Relaxed structures from a DFT study of Ta on Al's site at the 1/2⟨110⟩ 60° dislocation in Al (Fm-3m)

They can include metastable forms and reference structures, such as a clean host or a free molecule. Learned potentials proposed many of the starting structures, and made any amorphous part.

The defect in the dipole's cell (Al629Ta), relaxed in PBEsol with the first 429 atoms held:
630
Lattice="43.3893 0 -0.7098 1.2841 27.7781 0.7352 0 0 8.5178" pbc="T T T"
Al 25.912 0.876 -0.267
Al 20.826 1.059 -0.305
Al 22.583 3.271 -0.233
Al 24.313 5.518 -0.17
Al 21.109 7.94 -0.125
Al 22.811 10.21 -0.08
Al 24.48 12.485 -0.044
Al 26.127 14.764 -0.018
Al 29.335 19.42 0.063
Al 27.115 21.808 0.186
Al 3.698 10.674 0.251
Al 32.484 21.824 0.323
Al 28.861 24.051 0.342
Al 23.665 24.211 0.286
Al 25.457 26.413 0.371
Al 30.59 26.328 0.469
Al 34.118 24.101 0.629
Al 2.873 1.386 0.794
Al 4.491 3.717 0.83
Al 37.713 21.954 0.808
Al 39.265 24.295 0.781
Al 44.328 24.488 0.819
Al 41.233 19.77 0.943
Al 42.745 22.14 0.854
Al 8.019 1.49 0.991
Al 23.372 0.953 1.127
Al 18.273 1.177 1.109
Al 13.153 1.408 1.09
Al 9.747 3.768 1.118
Al 6.125 5.994 1.135
Al 36.403 19.545 1.119
Al 25.104 3.194 1.203
Al 20.053 3.373 1.179
Al 14.944 3.61 1.175
Al 21.814 5.596 1.242
Al 16.768 5.804 1.251
Al 11.492 6.012 1.274
Al 23.559 7.853 1.292
Al 18.676 8.045 1.302
Al 13.914 8.303 1.338
Al 9.278 8.399 1.398
Al 20.391 10.314 1.353
Al 15.6 10.571 1.396
Al 22.07 12.585 1.393
Al 17.28 12.84 1.433
Al 23.725 14.857 1.426
Al 31.666 19.453 1.421
Al 10.841 10.766 1.463
Al 12.485 13.056 1.479
Al 18.94 15.113 1.468
Al 14.131 15.335 1.505
Al 9.285 15.421 1.545
Al 25.39 17.122 1.455
Al 20.624 17.385 1.509
Al 15.8 17.611 1.541
Al 27.021 19.411 1.516
Al 2.543 26.828 1.519
Al 4.59 8.361 1.597
Al 6.091 10.733 1.584
Al 7.673 13.087 1.55
Al 4.438 15.35 1.617
Al 1.169 17.57 1.647
Al 6.042 17.709 1.586
Al 10.927 17.733 1.557
Al 22.338 19.655 1.564
Al 2.744 19.945 1.594
Al 17.502 19.881 1.586
Al 12.593 20.028 1.586
Al 7.667 20.05 1.58
Al 29.827 21.796 1.633
Al 24.432 21.901 1.617
Al 19.306 22.127 1.638
Al 4.342 22.299 1.57
Al 14.298 22.302 1.631
Al 9.317 22.37 1.6
Al 5.97 24.639 1.578
Al 7.621 26.969 1.622
Al 2.851 12.971 1.67
Al 26.252 24.1 1.717
Al 21.102 24.333 1.704
Al 16.026 24.549 1.694
Al 10.992 24.67 1.651
Al 12.698 26.944 1.728
Al 28.019 26.343 1.823
Al 22.895 26.523 1.777
Al 17.784 26.762 1.766
Al 31.489 24.067 1.857
Al 35.144 21.873 2.079
Al 36.709 24.197 2.152
Al 41.802 24.394 2.223
Al 5.437 1.463 2.298
Al 43.678 19.864 2.326
Al 40.24 22.048 2.268
Al 7.12 3.751 2.441
Al 42.132 17.473 2.403
Al 38.805 19.665 2.425
Al 20.826 1.059 2.534
Al 15.714 1.298 2.523
Al 10.59 1.477 2.476
Al 25.912 0.876 2.572
Al 22.583 3.271 2.606
Al 17.508 3.488 2.596
Al 12.357 3.721 2.583
Al 24.312 5.518 2.669
Al 19.304 5.694 2.663
Al 14.176 5.92 2.684
Al 8.78 6.023 2.666
Al 21.109 7.94 2.714
Al 16.274 8.166 2.736
Al 34.022 19.457 2.706
Al 11.592 8.408 2.785
Al 22.811 10.21 2.76
Al 17.988 10.436 2.791
Al 13.221 10.698 2.846
Al 24.48 12.485 2.796
Al 19.672 12.708 2.832
Al 26.127 14.764 2.822
Al 27.771 17.053 2.838
Al 6.946 8.365 2.88
Al 8.466 10.761 2.934
Al 14.886 12.964 2.875
Al 10.078 13.096 2.929
Al 21.332 14.981 2.868
Al 16.541 15.235 2.907
Al 11.711 15.399 2.942
Al 23.012 17.25 2.905
Al 18.22 17.507 2.947
Al 29.335 19.42 2.902
Al 5.264 13.044 3.023
Al 6.861 15.402 2.995
Al 3.602 17.651 3.031
Al 8.484 17.739 2.988
Al 13.367 17.689 2.969
Al 24.698 19.518 2.963
Al 19.935 19.776 2.998
Al 5.204 20.01 3.003
Al 15.051 19.967 3.008
Al 10.131 20.057 3.002
Al 27.115 21.808 3.026
Al 1.852 22.226 2.984
Al 6.83 22.35 3.002
Al 11.806 22.353 3.037
Al 3.457 24.572 2.968
Al 8.481 24.676 3.034
Al 5.082 26.911 2.983
Al 3.698 10.674 3.091
Al 2.017 15.271 3.087
Al 21.842 22.017 3.05
Al 16.796 22.224 3.058
Al 23.665 24.211 3.125
Al 18.557 24.448 3.121
Al 13.506 24.626 3.097
Al 10.161 26.978 3.105
Al 32.484 21.824 3.162
Al 28.861 24.051 3.181
Al 25.457 26.413 3.21
Al 20.337 26.644 3.191
Al 15.237 26.868 3.173
Al 30.59 26.328 3.308
Al 34.118 24.101 3.468
Al 2.873 1.386 3.633
Al 37.713 21.954 3.647
Al 39.265 24.295 3.62
Al 4.491 3.717 3.669
Al 42.745 22.14 3.694
Al 44.328 24.488 3.658
Al 8.019 1.49 3.83
Al 41.233 19.77 3.782
Al 18.273 1.177 3.948
Al 13.153 1.408 3.929
Al 23.372 0.953 3.966
Al 25.104 3.194 4.042
Al 20.053 3.373 4.018
Al 14.944 3.61 4.014
Al 9.747 3.768 3.958
Al 6.125 5.994 3.974
Al 36.403 19.545 3.958
Al 21.814 5.596 4.082
Al 16.768 5.804 4.09
Al 11.492 6.012 4.114
Al 23.559 7.853 4.131
Al 18.676 8.045 4.142
Al 13.914 8.303 4.177
Al 9.278 8.399 4.238
Al 20.391 10.314 4.192
Al 15.6 10.571 4.235
Al 22.07 12.585 4.233
Al 10.841 10.766 4.302
Al 17.28 12.84 4.272
Al 12.485 13.056 4.318
Al 23.725 14.857 4.265
Al 18.94 15.113 4.308
Al 14.131 15.335 4.344
Al 25.39 17.122 4.294
Al 20.624 17.385 4.349
Al 31.666 19.453 4.26
Al 4.59 8.361 4.436
Al 6.091 10.733 4.423
Al 7.673 13.087 4.389
Al 9.285 15.421 4.384
Al 15.8 17.611 4.38
Al 6.042 17.709 4.425
Al 10.927 17.733 4.397
Al 27.021 19.411 4.355
Al 22.338 19.655 4.403
Al 2.744 19.945 4.433
Al 17.502 19.881 4.426
Al 12.593 20.028 4.425
Al 7.667 20.05 4.419
Al 4.342 22.299 4.409
Al 9.317 22.37 4.44
Al 5.97 24.639 4.417
Al 2.543 26.828 4.358
Al 2.851 12.971 4.509
Al 4.438 15.35 4.456
Al 1.169 17.57 4.487
Al 29.827 21.796 4.472
Al 24.432 21.901 4.456
Al 19.306 22.127 4.477
Al 14.298 22.302 4.47
Al 21.102 24.333 4.543
Al 16.026 24.549 4.533
Al 10.992 24.67 4.49
Al 7.621 26.969 4.461
Al 26.252 24.1 4.556
Al 22.895 26.523 4.617
Al 17.784 26.762 4.605
Al 12.698 26.944 4.567
Al 31.489 24.067 4.696
Al 28.019 26.343 4.662
Al 35.144 21.873 4.918
Al 36.709 24.197 4.991
Al 5.437 1.463 5.137
Al 40.24 22.048 5.107
Al 41.802 24.394 5.062
Al 42.132 17.473 5.243
Al 43.678 19.864 5.165
Al 10.59 1.477 5.316
Al 7.12 3.751 5.281
Al 38.805 19.665 5.265
Al 25.912 0.876 5.411
Al 20.826 1.059 5.374
Al 15.714 1.298 5.362
Al 22.583 3.271 5.445
Al 17.508 3.488 5.436
Al 12.357 3.721 5.422
Al 24.312 5.518 5.508
Al 19.304 5.694 5.502
Al 14.176 5.92 5.523
Al 8.78 6.023 5.506
Al 34.022 19.457 5.545
Al 21.109 7.94 5.553
Al 16.274 8.166 5.576
Al 11.592 8.408 5.624
Al 22.811 10.21 5.599
Al 17.988 10.436 5.63
Al 24.48 12.485 5.635
Al 6.946 8.365 5.72
Al 13.221 10.698 5.685
Al 19.672 12.708 5.671
Al 14.886 12.964 5.714
Al 26.127 14.764 5.661
Al 21.332 14.981 5.707
Al 16.541 15.235 5.746
Al 27.771 17.053 5.677
Al 23.012 17.25 5.744
Al 29.335 19.42 5.742
Al 8.466 10.761 5.773
Al 10.078 13.096 5.768
Al 6.861 15.402 5.835
Al 11.711 15.399 5.781
Al 18.22 17.507 5.787
Al 8.484 17.739 5.827
Al 13.367 17.689 5.809
Al 24.698 19.518 5.802
Al 19.935 19.776 5.837
Al 5.204 20.01 5.842
Al 15.051 19.967 5.847
Al 10.131 20.057 5.841
Al 1.852 22.226 5.823
Al 6.83 22.35 5.841
Al 3.457 24.572 5.807
Al 5.082 26.911 5.823
Al 3.698 10.674 5.93
Al 5.264 13.044 5.863
Al 2.017 15.271 5.926
Al 3.602 17.651 5.871
Al 27.115 21.808 5.865
Al 21.842 22.017 5.889
Al 16.796 22.224 5.897
Al 11.806 22.353 5.877
Al 13.506 24.626 5.936
Al 8.481 24.676 5.873
Al 10.161 26.978 5.945
Al 32.484 21.824 6.002
Al 28.861 24.051 6.02
Al 23.665 24.211 5.965
Al 18.557 24.448 5.96
Al 25.457 26.413 6.049
Al 20.337 26.644 6.031
Al 15.237 26.868 6.012
Al 30.59 26.328 6.147
Al 34.118 24.101 6.307
Al 2.873 1.386 6.472
Al 4.491 3.717 6.508
Al 37.713 21.954 6.486
Al 42.745 22.14 6.533
Al 39.265 24.295 6.459
Al 44.328 24.488 6.497
Al 41.233 19.77 6.622
Al 8.019 1.49 6.669
Al 23.372 0.953 6.806
Al 18.273 1.177 6.787
Al 13.153 1.408 6.769
Al 9.747 3.768 6.797
Al 6.125 5.994 6.814
Al 36.403 19.545 6.797
Al 25.104 3.194 6.882
Al 20.053 3.373 6.858
Al 14.944 3.61 6.853
Al 21.814 5.596 6.921
Al 16.768 5.804 6.929
Al 11.493 6.012 6.953
Al 23.559 7.853 6.971
Al 18.676 8.045 6.981
Al 13.914 8.303 7.016
Al 20.391 10.314 7.032
Al 9.278 8.399 7.077
Al 15.6 10.571 7.074
Al 10.841 10.766 7.142
Al 22.07 12.585 7.072
Al 17.28 12.84 7.112
Al 23.725 14.857 7.105
Al 18.94 15.113 7.147
Al 25.39 17.122 7.134
Al 31.666 19.453 7.1
Al 7.673 13.087 7.228
Al 12.485 13.056 7.157
Al 14.131 15.335 7.183
Al 9.285 15.421 7.223
Al 20.624 17.385 7.188
Al 15.8 17.611 7.219
Al 10.927 17.733 7.236
Al 27.021 19.411 7.194
Al 22.338 19.655 7.243
Al 4.342 22.299 7.248
Al 2.543 26.828 7.197
Al 4.59 8.361 7.275
Al 6.091 10.733 7.262
Al 2.851 12.971 7.348
Al 4.438 15.35 7.295
Al 1.169 17.57 7.326
Al 6.042 17.709 7.265
Al 2.744 19.945 7.273
Al 17.502 19.881 7.265
Al 12.593 20.028 7.264
Al 7.667 20.05 7.258
Al 29.827 21.796 7.312
Al 24.432 21.901 7.295
Al 19.306 22.127 7.316
Al 14.298 22.302 7.31
Al 9.317 22.37 7.279
Al 5.97 24.639 7.256
Al 10.992 24.67 7.33
Al 7.621 26.969 7.301
Al 26.252 24.1 7.396
Al 21.102 24.333 7.382
Al 16.026 24.549 7.372
Al 17.784 26.762 7.445
Al 12.698 26.944 7.406
Al 31.489 24.067 7.536
Al 28.019 26.343 7.502
Al 22.895 26.523 7.456
Al 35.144 21.873 7.758
Al 36.709 24.197 7.831
Al 40.24 22.048 7.947
Al 41.802 24.394 7.901
Al 5.437 1.463 7.977
Al 43.678 19.864 8.005
Al 7.12 3.751 8.12
Al 42.132 17.473 8.082
Al 38.805 19.665 8.104
Al 15.714 1.298 8.202
Al 10.59 1.477 8.155
Al 17.508 3.488 8.275
Al 12.357 3.721 8.262
Al 19.304 5.694 8.341
Al 8.78 6.023 8.345
Al 14.176 5.92 8.362
Al 16.274 8.166 8.415
Al 34.022 19.457 8.385
Al 11.592 8.408 8.464
Al 17.988 10.436 8.47
Al 13.221 10.698 8.524
Al 19.672 12.708 8.511
Al 21.332 14.981 8.546
Al 27.771 17.053 8.516
Al 6.946 8.365 8.559
Al 8.466 10.761 8.613
Al 14.886 12.964 8.553
Al 10.078 13.096 8.607
Al 16.541 15.235 8.586
Al 11.711 15.399 8.621
Al 23.012 17.25 8.583
Al 18.22 17.507 8.626
Al 13.367 17.689 8.648
Al 24.698 19.518 8.641
Al 3.457 24.572 8.647
Al 5.264 13.044 8.702
Al 6.861 15.402 8.674
Al 3.602 17.651 8.71
Al 8.484 17.739 8.667
Al 19.935 19.776 8.677
Al 5.204 20.01 8.681
Al 15.051 19.967 8.687
Al 10.131 20.057 8.68
Al 21.842 22.017 8.728
Al 1.852 22.226 8.663
Al 16.796 22.224 8.737
Al 6.83 22.35 8.681
Al 11.806 22.353 8.716
Al 8.481 24.676 8.713
Al 5.082 26.911 8.662
Al 2.017 15.271 8.766
Al 18.557 24.448 8.8
Al 13.506 24.626 8.776
Al 10.161 26.978 8.784
Al 20.337 26.644 8.87
Al 15.237 26.868 8.852
Al 42.279 10.448 -0.292
Al 39.018 12.661 -0.257
Al 30.986 0.847 -0.167
Al 27.615 3.152 -0.191
Al 35.866 7.872 -0.172
Al 40.758 8.043 -0.188
Al 37.458 10.27 -0.169
Al 34.173 12.46 -0.155
Al 36.071 0.99 -0.064
Al 32.626 3.164 -0.124
Al 37.668 3.337 -0.068
Al 29.294 5.453 -0.146
Al 34.247 5.492 -0.102
Al 39.228 5.688 -0.108
Al 26.019 7.794 -0.127
Al 30.951 7.774 -0.122
Al 27.685 10.086 -0.095
Al 32.587 10.095 -0.132
Al 29.324 12.399 -0.083
Al 30.941 14.731 -0.087
Al 41.153 1.188 0
Al 42.733 3.521 -0.028
Al 2.209 8.271 0.343
Al 0.895 5.864 0.654
Al 35.741 26.431 0.665
Al 40.844 26.632 0.754
Al 42.992 15.171 1.013
Al 39.717 17.364 1.044
Al 41.425 12.757 1.1
Al 38.169 14.952 1.148
Al 28.448 0.843 1.195
Al 43.19 8.15 1.167
Al 39.88 10.358 1.194
Al 36.6 12.564 1.219
Al 34.916 17.14 1.21
Al 33.525 0.901 1.312
Al 30.124 3.144 1.264
Al 35.139 3.225 1.325
Al 26.809 5.468 1.262
Al 31.765 5.457 1.291
Al 36.72 5.607 1.305
Al 41.749 5.77 1.325
Al 28.486 7.764 1.297
Al 33.436 7.785 1.29
Al 38.29 7.974 1.266
Al 25.242 10.132 1.331
Al 30.135 10.079 1.31
Al 35.04 10.146 1.269
Al 31.755 12.41 1.304
Al 33.35 14.768 1.279
Al 38.607 1.09 1.389
Al 40.187 3.43 1.37
Al 26.9 12.42 1.358
Al 28.535 14.724 1.372
Al 30.145 17.059 1.367
Al 1.296 10.568 1.764
Al 33.174 26.356 2.001
Al 1.902 3.621 2.148
Al 38.294 26.53 2.14
Al 0.315 1.288 2.161
Al 3.467 5.944 2.22
Al 43.393 26.73 2.2
Al 43.832 12.868 2.449
Al 40.581 15.063 2.501
Al 37.312 17.249 2.54
Al 27.614 3.151 2.648
Al 40.759 8.044 2.647
Al 37.459 10.274 2.64
Al 42.284 10.45 2.553
Al 39.019 12.663 2.585
Al 35.758 14.846 2.638
Al 30.985 0.849 2.679
Al 32.624 3.164 2.717
Al 29.294 5.452 2.701
Al 34.248 5.494 2.708
Al 39.234 5.689 2.737
Al 26.019 7.794 2.714
Al 30.95 7.773 2.715
Al 35.866 7.867 2.734
Al 27.684 10.085 2.739
Al 32.587 10.098 2.715
Al 34.174 12.46 2.685
Al 30.942 14.732 2.748
Al 32.522 17.084 2.717
Al 36.071 0.993 2.781
Al 41.151 1.187 2.833
Al 37.669 3.338 2.769
Al 42.735 3.521 2.807
Al 29.322 12.401 2.753
Al 2.208 8.271 3.183
Al 0.893 5.866 3.487
Al 35.741 26.432 3.507
Al 40.843 26.63 3.594
Al 41.424 12.752 3.943
Al 42.99 15.167 3.855
Al 39.715 17.362 3.886
Al 28.449 0.845 4.034
Al 43.188 8.154 4.006
Al 39.847 10.334 4.033
Al 38.165 14.95 3.99
Al 30.125 3.149 4.107
Al 26.806 5.468 4.104
Al 31.807 5.478 4.132
Al 28.487 7.763 4.138
Al 33.432 7.814 4.142
Al 38.296 7.946 4.117
Al 30.114 10.092 4.146
Al 35.013 10.139 4.121
Al 31.735 12.425 4.141
Al 36.593 12.518 4.061
Al 33.351 14.77 4.118
Al 34.914 17.141 4.053
Al 33.532 0.907 4.157
Al 38.604 1.092 4.229
Al 35.149 3.263 4.163
Al 40.213 3.414 4.204
Al 36.755 5.608 4.161
Al 41.772 5.761 4.16
Al 25.244 10.132 4.17
Al 26.898 12.422 4.197
Al 28.532 14.727 4.21
Al 30.147 17.058 4.206
Al 1.297 10.569 4.605
Al 33.177 26.357 4.839
Al 0.317 1.284 4.998
Al 1.901 3.621 4.986
Al 38.296 26.533 4.98
Al 43.389 26.733 5.038
Al 3.466 5.945 5.058
Al 43.832 12.864 5.289
Al 40.578 15.057 5.339
Al 42.263 10.442 5.389
Al 39.01 12.649 5.421
Al 37.309 17.248 5.38
Al 30.989 0.852 5.515
Al 27.616 3.156 5.488
Al 29.319 5.462 5.538
Ta 35.871 7.868 5.538
Al 40.751 8.032 5.487
Al 37.423 10.213 5.497
Al 34.165 12.445 5.523
Al 35.758 14.821 5.473
Al 36.07 1.011 5.618
Al 32.637 3.18 5.555
Al 37.68 3.348 5.611
Al 42.75 3.512 5.648
Al 34.294 5.544 5.562
Al 39.296 5.651 5.576
Al 26.017 7.794 5.553
Al 30.965 7.789 5.557
Al 27.684 10.088 5.582
Al 32.534 10.134 5.552
Al 29.312 12.409 5.595
Al 30.938 14.732 5.589
Al 32.521 17.087 5.557
Al 41.154 1.186 5.675
Al 2.208 8.271 6.022
Al 0.895 5.866 6.329
Al 35.743 26.435 6.344
Al 40.843 26.631 6.432
Al 42.991 15.168 6.693
Al 39.715 17.363 6.724
Al 43.187 8.153 6.845
Al 41.423 12.751 6.775
Al 38.165 14.949 6.823
Al 28.449 0.846 6.873
Al 30.127 3.15 6.938
Al 26.807 5.467 6.938
Al 38.3 7.947 6.933
Al 35.013 10.142 6.933
Al 39.845 10.337 6.872
Al 36.595 12.519 6.897
Al 34.915 17.141 6.888
Al 33.533 0.908 6.987
Al 35.152 3.265 7.004
Al 31.808 5.481 6.971
Al 36.749 5.615 6.971
Al 41.771 5.76 7.007
Al 28.487 7.762 6.974
Al 33.437 7.812 6.956
Al 25.244 10.132 7.01
Al 30.116 10.09 6.994
Al 26.898 12.422 7.037
Al 31.737 12.425 6.987
Al 33.352 14.77 6.955
Al 30.146 17.058 7.046
Al 38.605 1.091 7.069
Al 40.21 3.417 7.053
Al 28.532 14.726 7.051
Al 1.295 10.568 7.44
Al 33.175 26.356 7.677
Al 0.317 1.286 7.841
Al 1.902 3.622 7.827
Al 38.295 26.531 7.815
Al 3.467 5.944 7.898
Al 43.389 26.732 7.878
Al 43.832 12.867 8.127
Al 40.58 15.061 8.174
Al 37.311 17.25 8.219
Al 35.758 14.845 8.308
Al 32.522 17.085 8.395

The defect in the perfect supercell (Al242Ta), relaxed in PBEsol with the first 39 atoms held:
243
Lattice="22.1298 0 1.4196 12.2943 20.8642 1.4196 0 0 8.5178" pbc="T T T"
Al 7.377 6.955 1.42
Al 9.016 9.273 1.42
Al 8.196 4.637 2.839
Al 9.836 6.955 2.839
Al 6.557 9.273 2.839
Al 11.475 9.273 2.839
Al 26.228 9.273 2.839
Al 18.032 11.591 2.839
Al 22.949 11.591 2.839
Al 19.671 13.91 2.839
Al 21.31 16.228 2.839
Al 7.377 6.955 4.259
Al 9.016 9.273 4.259
Al 20.491 11.591 4.259
Al 22.13 13.91 4.259
Al 8.196 4.637 5.679
Al 9.836 6.955 5.679
Al 6.557 9.273 5.679
Al 11.475 9.273 5.679
Al 26.228 9.273 5.679
Al 18.032 11.591 5.679
Al 22.949 11.591 5.679
Al 19.671 13.91 5.679
Al 21.31 16.228 5.679
Al 7.377 6.955 7.098
Al 9.016 9.273 7.098
Al 20.491 11.591 7.098
Al 22.13 13.91 7.098
Al 8.196 4.637 8.518
Al 9.836 6.955 8.518
Al 6.557 9.273 8.518
Al 11.475 9.273 8.518
Al 26.228 9.273 8.518
Al 18.032 11.591 8.518
Al 22.949 11.591 8.518
Al 19.671 13.91 8.518
Al 21.31 16.228 8.518
Al 20.491 11.591 9.937
Al 22.13 13.91 9.937
Al 2.446 0.005 1.422
Al 7.376 0.001 1.419
Al 4.091 2.324 1.419
Al 9.015 2.318 1.42
Al 13.923 2.328 1.421
Al 18.868 2.289 1.414
Al 5.735 4.637 1.42
Al 10.652 4.637 1.419
Al 15.564 4.643 1.423
Al 17.22 6.944 1.417
Al 12.295 6.958 1.421
Al 13.937 9.274 1.418
Al 10.649 11.597 1.42
Al 15.569 11.59 1.419
Al 12.286 13.92 1.418
Al 13.943 16.223 1.424
Al 4.908 0.004 2.84
Al 9.838 0.001 2.838
Al 19.674 0.002 2.804
Al 1.65 2.343 2.841
Al 6.552 2.323 2.841
Al 11.477 2.317 2.842
Al 16.419 2.302 2.838
Al 3.281 4.645 2.842
Al 13.117 4.638 2.841
Al 18.039 4.622 2.843
Al 22.967 4.654 2.839
Al 19.675 6.949 2.837
Al 4.917 6.957 2.839
Al 14.758 6.953 2.841
Al 24.592 6.96 2.836
Al 16.395 9.271 2.839
Al 21.313 9.274 2.839
Al 8.193 11.59 2.839
Al 13.109 11.593 2.839
Al 27.867 11.589 2.837
Al 9.831 13.917 2.834
Al 14.75 13.911 2.843
Al 24.591 13.908 2.838
Al 29.506 13.909 2.833
Al 11.466 16.241 2.842
Al 16.392 16.23 2.841
Al 26.229 16.227 2.834
Al 31.136 16.254 2.84
Al 18.029 18.549 2.841
Al 22.953 18.546 2.838
Al 27.893 18.544 2.84
Al 13.087 18.565 2.839
Al 32.77 18.575 2.835
Al 24.598 20.86 2.836
Al 29.537 20.859 2.828
Al 21.335 2.349 2.858
Al 2.446 0.006 4.26
Al 7.373 0 4.26
Al 22.093 0.032 4.259
Al 4.091 2.323 4.264
Al 9.011 2.32 4.26
Al 13.949 2.317 4.258
Al 18.895 2.295 4.258
Al 5.735 4.641 4.26
Al 10.658 4.633 4.261
Al 15.583 4.625 4.258
Al 20.504 4.654 4.26
Al 17.219 6.943 4.259
Al 12.295 6.953 4.258
Al 22.134 6.96 4.261
Al 13.932 9.274 4.259
Al 18.856 9.268 4.259
Al 23.773 9.277 4.258
Al 10.65 11.596 4.259
Al 15.574 11.591 4.259
Al 25.405 11.589 4.26
Al 12.288 13.921 4.259
Al 17.212 13.912 4.26
Al 27.041 13.903 4.252
Al 13.924 16.239 4.259
Al 18.848 16.232 4.257
Al 23.771 16.224 4.258
Al 28.671 16.211 4.255
Al 15.557 18.548 4.26
Al 20.495 18.545 4.258
Al 25.415 18.541 4.254
Al 30.302 18.517 4.275
Al 27.06 20.858 4.258
Al 4.909 0.004 5.682
Al 9.836 -0.001 5.679
Al 1.613 2.32 5.678
Al 6.553 2.319 5.68
Al 11.477 2.315 5.677
Al 16.419 2.299 5.678
Al 21.334 2.347 5.662
Al 3.277 4.637 5.684
Al 13.114 4.635 5.677
Al 18.04 4.623 5.676
Al 22.965 4.653 5.683
Al 19.675 6.947 5.684
Al 4.915 6.956 5.679
Al 14.757 6.953 5.675
Al 24.594 6.96 5.685
Al 16.397 9.271 5.679
Al 21.313 9.274 5.678
Al 8.193 11.59 5.678
Al 13.111 11.594 5.679
Al 27.861 11.586 5.679
Al 9.831 13.915 5.681
Al 14.749 13.911 5.677
Al 24.589 13.909 5.678
Al 29.501 13.903 5.677
Al 11.467 16.242 5.675
Al 16.39 16.226 5.677
Al 26.225 16.219 5.676
Al 31.132 16.21 5.677
Al 18.029 18.548 5.676
Al 22.954 18.542 5.678
Al 27.857 18.521 5.677
Al 13.087 18.562 5.679
Al 32.741 18.569 5.678
Al 29.543 20.832 5.677
Al 24.598 20.86 5.678
Al 7.377 0.001 7.098
Al 22.099 0.005 7.109
Al 4.072 2.311 7.098
Al 9.018 2.318 7.098
Al 13.925 2.327 7.095
Al 18.866 2.289 7.102
Al 5.735 4.632 7.1
Al 10.653 4.637 7.097
Al 15.563 4.641 7.093
Al 20.5 4.61 7.097
Al 17.22 6.944 7.099
Al 12.294 6.958 7.096
Al 22.129 6.955 7.105
Al 13.937 9.274 7.098
Al 18.858 9.267 7.098
Al 23.768 9.275 7.101
Al 10.651 11.595 7.1
Al 15.57 11.59 7.1
Al 25.405 11.593 7.096
Al 12.286 13.92 7.101
Al 17.212 13.906 7.097
Al 27.044 13.904 7.101
Al 13.943 16.221 7.094
Al 18.854 16.228 7.099
Al 23.771 16.228 7.098
Al 28.67 16.21 7.099
Al 15.583 18.537 7.097
Al 20.491 18.547 7.098
Al 25.415 18.54 7.1
Al 30.301 18.514 7.079
Al 27.06 20.86 7.096
Al 31.962 20.862 7.132
Al 4.907 0.003 8.518
Al 9.835 -0.001 8.518
Al 14.776 0.011 8.515
Ta 19.671 0 8.517
Al 1.615 2.318 8.522
Al 6.554 2.318 8.516
Al 11.474 2.317 8.518
Al 16.36 2.335 8.516
Al 21.291 2.29 8.518
Al 3.275 4.636 8.516
Al 13.098 4.645 8.516
Al 18.026 4.608 8.518
Al 22.954 4.64 8.52
Al 19.676 6.929 8.518
Al 4.915 6.953 8.519
Al 14.758 6.951 8.517
Al 24.588 6.956 8.52
Al 16.396 9.271 8.518
Al 21.308 9.27 8.519
Al 8.198 11.593 8.517
Al 13.111 11.594 8.518
Al 27.866 11.592 8.517
Al 9.83 13.935 8.518
Al 14.749 13.913 8.518
Al 24.591 13.912 8.517
Al 29.507 13.91 8.521
Al 16.409 16.219 8.519
Al 26.231 16.228 8.52
Al 11.48 16.256 8.518
Al 31.134 16.252 8.513
Al 13.147 18.529 8.519
Al 18.032 18.548 8.517
Al 22.952 18.547 8.52
Al 27.891 18.546 8.513
Al 32.768 18.575 8.523
Al 14.73 20.853 8.52
Al 24.599 20.861 8.518
Al 29.534 20.857 8.528
Al 22.102 0.007 9.926
Al 20.503 4.611 9.942
Al 22.129 6.954 9.935
Al 18.856 9.269 9.936
Al 23.769 9.272 9.938
Al 25.408 11.591 9.935
Al 17.213 13.907 9.939
Al 27.048 13.908 9.935
Al 18.854 16.228 9.939
Al 23.771 16.233 9.936
Al 28.682 16.224 9.936
Al 15.581 18.537 9.94
Al 20.488 18.547 9.938
Al 25.434 18.553 9.938
Al 30.345 18.574 9.937
